Relaxed point defects in LiGe15Ni16 (Pm)

Each is one defect in a periodic cell, named by the atoms that it adds and removes. Nearby atoms may have rearranged, and its site needn't be the most stable one. Unless it was free, the lattice is the bulk crystal's, which may come from another functional.

Ge in place of one Li atom (Ge31LiNi32), relaxed in r2SCAN:
64
Lattice="5.3173 -6.8863 5.8069 -5.3173 -6.8863 5.8069 -5.3173 -6.8863 -5.8069" pbc="T T T"
Ge -4.311 -9.438 -2.41
Li -4.372 -6.026 -2.277
Ni -8.012 -11.22 -1.787
Ni -2.685 -11.178 -1.809
Ni -2.646 -7.832 -1.778
Ni -2.646 -4.219 -1.778
Ni -5.341 -11.178 -1.125
Ni -5.43 -7.898 -1.052
Ge -1.7 -6.026 -0.59
Ge -6.952 -12.912 -0.484
Ge -1.653 -12.912 -0.532
Ge -7.013 -9.531 -0.461
Ge -1.62 -9.488 -0.489
Ge -1.62 -2.563 -0.489
Ge -3.677 -7.766 0.447
Ge -3.653 -11.193 0.483
Ni -5.26 -12.912 1.107
Ni -0.022 -12.912 1.085
Ni -5.287 -9.507 1.13
Ni 0.031 -9.445 1.12
Ni -0.016 -6.026 1.078
Ni 0.031 -2.606 1.12
Ni -7.924 -12.912 1.778
Ni -2.618 -12.912 1.776
Ni -2.607 -9.492 1.785
Ni -2.649 -6.026 1.755
Ge -6.329 -14.607 2.416
Ge -6.329 -11.217 2.416
Ge -1.028 -7.733 2.397
Ge -1.028 -4.318 2.397
Ge -0.952 -14.608 2.456
Ge -0.952 -11.216 2.456
Ge -4.295 -16.351 3.393
Ge -4.274 -12.912 3.405
Ge -4.295 -9.473 3.393
Ge 1.007 -9.5 3.397
Ge -4.31 -6.026 3.378
Ge 1.008 -6.026 3.381
Ni -2.683 -14.648 4.032
Ni -2.683 -11.176 4.032
Ni 2.633 -7.759 3.998
Ni -2.695 -7.717 4.02
Ni -5.334 -18.08 4.675
Ni -5.324 -14.625 4.692
Ni -5.324 -11.199 4.692
Ni -0.023 -7.76 4.681
Ni -5.334 -7.744 4.675
Ni -0.112 -11.039 4.755
Ge -1.579 -12.912 5.26
Ge -1.696 -9.406 5.346
Ge -3.662 -14.621 6.309
Ge -3.662 -11.203 6.309
Ge 1.64 -11.171 6.254
Ge 1.664 -7.744 6.29
Ge -3.714 -18.116 6.359
Ge -3.714 -7.708 6.359
Ni 0.045 -12.912 6.898
Ni 0.03 -9.431 6.937
Ni -2.641 -16.372 7.598
Ni -2.616 -12.912 7.587
Ni -2.641 -9.452 7.598
Ni 2.71 -9.445 7.592
Ge -1.004 -14.644 8.191
Ge -1.004 -11.18 8.191

One Li vacancy (Ge30LiNi32), relaxed in r2SCAN:
63
Lattice="5.3173 -6.8863 5.8069 -5.3173 -6.8863 5.8069 -5.3173 -6.8863 -5.8069" pbc="T T T"
Ge -4.439 -9.305 -2.463
Li -4.534 -6.201 -2.387
Ni -7.994 -11.194 -1.798
Ni -2.72 -11.113 -1.814
Ni -2.67 -7.839 -1.757
Ni -2.683 -4.246 -1.771
Ni -5.337 -11.17 -1.131
Ni -5.391 -7.916 -0.894
Ge -1.71 -6.034 -0.567
Ge -6.947 -12.91 -0.494
Ge -1.664 -12.886 -0.526
Ge -6.989 -9.517 -0.476
Ge -1.626 -9.482 -0.469
Ge -1.615 -2.574 -0.463
Ge -3.669 -11.181 0.479
Ge -3.637 -7.772 0.525
Ni 0.036 -12.854 0.981
Ni -5.27 -12.927 1.112
Ni 0.042 -9.439 1.126
Ni 0 -6.026 1.088
Ni 0.084 -2.623 1.091
Ni -5.295 -9.54 1.175
Ni -7.948 -12.912 1.761
Ni -2.613 -12.845 1.75
Ni -2.588 -9.526 1.819
Ni -2.637 -5.995 1.786
Ge -6.353 -14.607 2.428
Ge -0.915 -11.281 2.435
Ge -6.341 -11.247 2.437
Ge -1.016 -7.73 2.42
Ge -0.992 -4.271 2.392
Ge -4.271 -16.307 3.369
Ge -4.239 -12.947 3.391
Ge -4.3 -9.492 3.417
Ge 1.007 -9.483 3.401
Ge -4.316 -6.004 3.399
Ge 1.027 -6.014 3.387
Ni -2.637 -14.653 4.045
Ni -2.658 -11.191 4.026
Ni 2.641 -7.761 4.009
Ni -2.7 -7.721 4.027
Ni -5.334 -18.022 4.641
Ni -5.343 -14.621 4.697
Ni -5.33 -11.246 4.679
Ni -0.098 -11.058 4.733
Ni -5.351 -7.737 4.679
Ni 0.014 -7.743 4.711
Ge -1.524 -12.947 5.206
Ge -1.687 -9.407 5.341
Ge -3.705 -18.089 6.327
Ge -3.651 -14.619 6.288
Ge -3.654 -11.209 6.288
Ge 1.621 -11.189 6.256
Ge -3.752 -7.705 6.367
Ge 1.722 -7.741 6.365
Ni 0.034 -12.913 6.929
Ni 0.022 -9.41 6.928
Ni -2.639 -16.376 7.594
Ni -2.614 -12.906 7.569
Ni 2.694 -9.53 7.559
Ni -2.664 -9.446 7.602
Ge -1.009 -14.65 8.196
Ge -1.015 -11.154 8.192
